Relaxed structures: F-43m ZnS(110) on Fm-3m AgCl(110)

1 cell of ZnS(110) on 1 of AgCl(110), with [1-10] along [1-10]; the film is strained by +2.5% and +2.5% in the plane and −1.6% along its normal. The learned potential PET-MAD placed the film on the substrate, for up to three pairs of terminations. DFT then relaxed up to 6 Å on each side of the interface, with the rest of the substrate held and the rest of the film rigid, and the same atoms of each slab alone.

The interface (12 Ag, 12 Cl, 10 S and 10 Zn atoms), relaxed in r2SCAN+rVV10:
44
Lattice="3.8906 0 0 0 5.5021 0 0 0 53.76" pbc="T T F"
Cl 1.954 0.021 6.597
Ag 1.941 2.767 6.92
Ag 0.01 0.017 8.488
Cl 3.887 2.77 8.719
Cl 1.954 0.006 10.572
Ag 1.94 2.75 10.662
Ag 0 0 12.561
Cl 0 2.751 12.561
Cl 1.945 0 14.507
Ag 1.945 2.751 14.507
Ag 0 0 16.452
Cl 0 2.751 16.452
Cl 1.945 0 18.397
Ag 1.945 2.751 18.397
Ag 0 0 20.342
Cl 0 2.751 20.342
Cl 1.945 0 22.288
Ag 1.945 2.751 22.288
Ag 0.029 0.012 24.217
Cl 0.017 2.773 24.239
Cl 2.037 5.482 26.156
Ag 0.656 2.374 26.673
Ag 0.108 5.171 27.961
Cl 2.533 2.874 28.405
S 0.572 0.408 30.274
Zn 2.517 1.644 30.445
Zn 0.557 4.507 32.119
S 2.503 3.185 32.154
S 0.567 0.424 33.997
Zn 2.513 1.762 34.017
S 2.515 3.182 35.87
Zn 0.57 4.524 35.871
S 0.569 0.431 37.738
Zn 2.515 1.772 37.739
S 2.515 3.182 39.607
Zn 0.57 4.524 39.608
S 0.569 0.431 41.475
Zn 2.515 1.772 41.476
Zn 0.571 4.518 43.32
S 2.515 3.168 43.358
S 0.569 0.429 45.209
Zn 2.516 1.767 45.28
Zn 0.566 4.14 46.627
S 2.512 3.11 47.163

The strained slab of F-43m ZnS(110) alone (10 S and 10 Zn atoms), relaxed in r2SCAN+rVV10:
20
Lattice="3.8906 0 0 0 5.5021 0 0 0 30.24" pbc="T T F"
S 0.566 0.357 6.629
Zn 2.51 1.385 7.165
Zn 0.57 4.517 8.513
S 2.513 3.177 8.59
S 0.569 0.413 10.438
Zn 2.515 1.761 10.475
S 2.515 3.182 12.318
Zn 0.57 4.524 12.319
S 0.569 0.431 14.187
Zn 2.515 1.772 14.187
S 2.515 3.182 16.055
Zn 0.57 4.524 16.056
S 0.569 0.431 17.924
Zn 2.515 1.772 17.924
S 2.515 3.168 19.806
Zn 0.571 4.518 19.768
S 0.569 0.429 21.657
Zn 2.516 1.767 21.728
Zn 0.566 4.14 23.076
S 2.512 3.11 23.611
